Relaxed structures: Pnma LaInO3(100) on I-42d CuInSe2(110)

2 cells of LaInO3(100) on 2 of CuInSe2(110), with [010] along [1-10]; the film is strained by +1.5% and −0.5% in the plane and −0.5% along its normal. The learned potential PET-MAD placed the film on the substrate, for up to three pairs of terminations. DFT then relaxed up to 6 Å on each side of the interface, with the rest of the substrate held and the rest of the film rigid, and the same atoms of each slab alone.

The interface (22 Cu, 50 In, 28 La, 84 O and 44 Se atoms), relaxed in r2SCAN+rVV10:
228
Lattice="4.7131 6.689 0 -9.4933 6.689 0 0 0 56" pbc="T T F"
Se -6.941 7.616 6.99
Se 0.162 7.616 6.99
Se -2.388 4.078 7.157
Se -4.778 10.767 7.157
In -9.012 6.515 7.862
In -1.908 6.515 7.862
Cu -6.826 9.763 7.878
Cu 0.277 9.763 7.878
Cu -6.184 6.815 9.099
Cu 0.919 6.815 9.099
Se -5.91 4.343 9.203
Se 1.193 4.343 9.203
In -1.187 3.265 9.304
In -3.577 9.954 9.304
Se -3.761 7.378 9.435
Se 3.342 7.378 9.435
Se -7.209 7.451 11.203
Se -0.106 7.451 11.203
In -4.744 3.377 11.326
In 2.359 3.377 11.326
Cu -2.399 6.683 11.31
Cu 4.705 6.683 11.31
Se -2.302 4.273 11.461
Se -4.692 10.962 11.461
Se -1.115 0.937 13.251
Se -3.506 7.626 13.251
Cu -1.195 3.345 13.375
In -5.942 6.689 13.375
In 1.161 6.689 13.375
Cu -3.585 10.034 13.375
Se 1.099 4.08 13.498
Se -1.291 10.769 13.498
Se -2.453 4.08 15.297
Se -4.843 10.769 15.297
In 0 0 15.42
Cu -4.747 3.344 15.42
Cu 2.357 3.344 15.42
In -2.39 6.689 15.42
Se -7.057 7.626 15.544
Se 0.046 7.626 15.544
Se -5.862 4.282 17.342
Se 1.241 4.282 17.342
In -1.195 3.345 17.466
Cu -5.942 6.689 17.466
Cu 1.161 6.689 17.466
In -3.585 10.034 17.466
Se -3.648 7.424 17.59
Se 3.455 7.424 17.59
Se -7.199 7.424 19.388
Se -0.096 7.424 19.388
Cu 0 0 19.512
In -4.747 3.344 19.512
In 2.357 3.344 19.512
Cu -2.39 6.689 19.512
Se -2.31 4.282 19.635
Se -4.701 10.971 19.635
Se -1.115 0.937 21.434
Se -3.506 7.626 21.434
Cu -1.195 3.345 21.557
In -5.942 6.689 21.557
In 1.161 6.689 21.557
Cu -3.585 10.034 21.557
Se 1.099 4.08 21.681
Se -1.291 10.769 21.681
Se -2.494 4.104 23.422
Se -4.84 10.781 23.469
In -0.007 0.012 23.623
Cu 2.369 3.375 23.594
In -2.386 6.72 23.625
Cu -0.038 9.97 23.575
Se -7.067 7.664 23.702
Se 0.075 7.591 23.767
Se -5.916 4.329 25.406
In -1.174 3.351 25.52
Se 1.235 4.367 25.479
Cu -5.942 6.736 25.606
In -3.624 10.038 25.65
Cu 1.151 6.788 25.816
Se -3.637 7.435 25.807
Se 3.488 7.443 25.818
In -4.654 3.487 27.467
In -7.292 9.767 27.482
Se -2.183 4.305 27.689
Se -7.025 7.23 27.66
Cu -9.382 6.795 27.797
Cu -2.353 6.762 27.805
Se -0.044 7.562 27.753
Se -4.841 10.944 27.792
O 1.399 3.82 29.297
O -5.464 4.172 29.299
O -0.828 0.935 29.427
O -3.462 7.279 29.452
La 1.864 6.349 30.038
La -2.939 9.613 30.096
In -1.854 6.352 30.517
In -8.892 6.451 30.502
La -0.61 3.005 30.637
In -4.165 3.067 30.59
La -5.347 6.368 30.613
In -6.596 9.708 30.593
O -2.515 4.354 30.682
O -7.238 7.73 30.751
O -1.094 8.377 30.828
O -5.827 11.714 30.775
O -0.019 5.654 31.384
O -2.929 11.636 31.397
O 1.793 8.269 31.455
O -4.776 9.062 31.483
O -0.11 0.616 32.329
O 1.788 3.376 32.328
O -4.867 4.023 32.315
O -2.897 6.715 32.345
O -1.118 3.383 33.074
O -5.849 6.733 33.081
La -0.657 8.047 33.175
La -5.375 11.418 33.151
In -1.811 1.381 33.369
In -6.564 4.742 33.358
In 0.529 4.724 33.355
In -4.208 8.06 33.37
O 2.21 6.045 33.641
La -7.79 8.086 33.646
O -2.535 9.404 33.638
La -3.045 4.754 33.655
O -0.615 6.104 34.539
O 1.196 8.682 34.54
O -5.348 9.467 34.544
O -3.544 12.043 34.532
O -0.591 1.119 35.152
O 1.208 3.656 35.15
O -5.337 4.464 35.152
O -3.539 7.001 35.15
La 1.654 6.442 36.025
La -3.092 9.787 36.025
O -2.471 4.341 36.06
O -7.218 7.686 36.06
In -4.183 3.049 36.331
In -8.93 6.394 36.331
In -1.826 6.393 36.331
In -6.573 9.738 36.331
La -0.56 3.003 36.632
O 3.564 5.101 36.601
La -5.306 6.347 36.632
O -1.182 8.445 36.601
O -0.11 5.781 37.504
O 1.686 8.325 37.505
O -4.856 9.125 37.504
O -3.06 11.67 37.505
O -0.094 0.766 38.111
O 1.7 3.306 38.109
O -4.841 4.111 38.111
O -3.047 6.651 38.109
O -1.165 3.429 39.014
O -5.912 6.774 39.014
La -0.575 8.018 38.985
La -5.321 11.363 38.985
In -1.81 1.376 39.284
In -6.556 4.721 39.284
In 0.548 4.721 39.283
In -4.198 8.066 39.283
La -3.075 4.771 39.588
O 2.26 6.013 39.556
La -7.822 8.115 39.588
O -2.486 9.357 39.556
O -0.602 6.136 40.464
O 1.188 8.676 40.463
O -5.349 9.48 40.464
O -3.558 12.021 40.463
O -0.591 1.119 41.064
O 1.208 3.656 41.062
O -5.337 4.464 41.064
O -3.539 7.001 41.062
La 1.654 6.442 41.937
La -3.092 9.787 41.937
O -2.471 4.341 41.971
O -7.218 7.686 41.971
In -4.183 3.049 42.243
In -8.93 6.394 42.243
In -1.826 6.393 42.243
In -6.573 9.738 42.243
La -0.56 3.003 42.544
O 3.564 5.101 42.513
La -5.306 6.347 42.544
O -1.182 8.445 42.513
O -0.11 5.781 43.415
O 1.686 8.325 43.416
O -4.856 9.125 43.415
O -3.06 11.67 43.416
O -0.094 0.766 44.022
O 1.7 3.306 44.021
O -4.841 4.111 44.022
O -3.047 6.651 44.021
La -0.582 8.02 44.859
La -5.329 11.365 44.859
O -1.128 3.398 45.066
O -5.874 6.743 45.066
In -1.804 1.343 45.219
In -6.551 4.688 45.219
In 0.58 4.725 45.219
In -4.167 8.07 45.219
La -3.099 4.789 45.544
O 2.268 6.008 45.513
La -7.845 8.134 45.544
O -2.478 9.353 45.513
O -0.687 6.112 46.244
O 1.176 8.757 46.247
O -5.433 9.457 46.244
O -3.57 12.102 46.247
O -0.556 1.063 47.03
O 1.263 3.637 47.026
O -5.302 4.407 47.03
O -3.483 6.982 47.026
O -2.658 4.473 47.979
La 1.693 6.417 47.98
O -7.405 7.817 47.979
La -3.053 9.762 47.98
In -1.678 6.426 48.094
In 0.547 9.586 48.095
In -6.425 9.771 48.094
In -4.2 12.931 48.095
La -0.763 3.141 48.325
La -5.51 6.485 48.325
O 3.558 5.099 48.457
O -1.188 8.444 48.457
O -0.13 5.367 49.016
O 2.06 8.484 49.018
O -4.877 8.712 49.016
O -2.686 11.829 49.018

The strained slab of Pnma LaInO3(100) alone (28 In, 28 La and 84 O atoms), relaxed in r2SCAN+rVV10:
140
Lattice="4.7131 6.689 0 -9.4933 6.689 0 0 0 33.6" pbc="T T F"
O -0.974 0.965 7.084
O 1.219 4.078 7.081
O -5.721 4.309 7.084
O -3.528 7.423 7.081
O -2.472 4.348 7.618
O -7.218 7.692 7.618
La 1.846 6.311 7.779
La -2.901 9.656 7.779
In -4.203 3.2 7.994
In -1.973 6.365 7.992
In -8.95 6.545 7.994
In -6.72 9.71 7.992
La -0.603 3.034 8.106
La -5.349 6.378 8.106
O -0.98 8.302 8.081
O -5.727 11.647 8.081
O -0.176 5.803 9.064
O 1.643 8.384 9.065
O -4.922 9.147 9.064
O -3.104 11.729 9.065
O -0.084 0.677 9.84
O 1.782 3.332 9.836
O -4.831 4.022 9.84
O -2.965 6.676 9.836
O -1.178 3.436 10.563
O -5.925 6.781 10.563
La -0.557 8.004 10.56
La -5.304 11.348 10.56
In -1.816 1.412 10.866
In 0.514 4.717 10.865
In -6.562 4.756 10.866
In -4.232 8.062 10.865
O 2.227 6.041 10.992
O -2.519 9.385 10.992
La -3.07 4.769 11.224
La -7.817 8.113 11.224
O -0.581 6.129 12.085
O 1.197 8.656 12.084
O -5.328 9.473 12.085
O -3.55 12.001 12.084
O -0.604 1.132 12.663
O 1.194 3.669 12.661
O -5.351 4.476 12.663
O -3.553 7.013 12.661
La 1.64 6.455 13.536
La -3.106 9.799 13.536
O -2.485 4.354 13.571
O -7.232 7.698 13.571
In -4.197 3.062 13.842
In -8.944 6.406 13.842
In -1.84 6.406 13.842
In -6.587 9.75 13.842
La -0.574 3.015 14.143
O 3.55 5.113 14.112
La -5.32 6.36 14.143
O -1.196 8.458 14.112
O -0.124 5.793 15.014
O 1.672 8.338 15.015
O -4.87 9.138 15.014
O -3.074 11.682 15.015
O -0.108 0.778 15.621
O 1.686 3.319 15.62
O -4.855 4.123 15.621
O -3.061 6.663 15.62
O -1.179 3.442 16.525
O -5.926 6.786 16.525
La -0.588 8.031 16.496
La -5.335 11.375 16.496
In -1.824 1.389 16.795
In -6.57 4.733 16.795
In 0.534 4.734 16.794
In -4.212 8.079 16.794
La -3.09 4.783 17.099
O 2.246 6.025 17.067
La -7.836 8.128 17.099
O -2.5 9.37 17.067
O -0.616 6.148 17.975
O 1.174 8.689 17.974
O -5.363 9.493 17.975
O -3.573 12.033 17.974
O -0.604 1.132 18.575
O 1.194 3.669 18.573
O -5.351 4.476 18.575
O -3.553 7.013 18.573
La 1.64 6.455 19.448
La -3.106 9.799 19.448
O -2.485 4.354 19.482
O -7.232 7.698 19.482
In -4.197 3.062 19.754
In -8.944 6.406 19.754
In -1.84 6.406 19.753
In -6.587 9.75 19.753
O 3.55 5.113 20.024
O -1.196 8.458 20.024
La -0.574 3.015 20.054
La -5.32 6.36 20.054
O -0.124 5.793 20.926
O 1.672 8.338 20.927
O -4.87 9.138 20.926
O -3.074 11.682 20.927
O -0.108 0.778 21.533
O 1.686 3.319 21.532
O -4.855 4.123 21.533
O -3.061 6.663 21.532
La -0.596 8.033 22.37
La -5.343 11.377 22.37
O -1.142 3.411 22.577
O -5.888 6.755 22.577
In -1.818 1.356 22.73
In -6.565 4.7 22.73
In 0.566 4.738 22.73
In -4.181 8.082 22.73
O 2.254 6.021 23.024
O -2.492 9.365 23.024
La -3.113 4.802 23.055
La -7.859 8.146 23.055
O -0.701 6.125 23.755
O 1.162 8.77 23.758
O -5.447 9.47 23.755
O -3.584 12.114 23.758
O -0.57 1.075 24.541
O 1.249 3.65 24.537
O -5.316 4.42 24.541
O -3.497 6.994 24.537
O -2.672 4.485 25.49
La 1.679 6.43 25.491
O -7.419 7.83 25.49
La -3.067 9.774 25.491
In -1.692 6.439 25.605
In 0.533 9.598 25.605
In -6.439 9.783 25.605
In -4.214 12.943 25.605
La -0.777 3.153 25.836
La -5.524 6.498 25.836
O 3.544 5.112 25.968
O -1.202 8.456 25.968
O -0.145 5.38 26.527
O 2.046 8.496 26.529
O -4.891 8.724 26.527
O -2.7 11.841 26.529
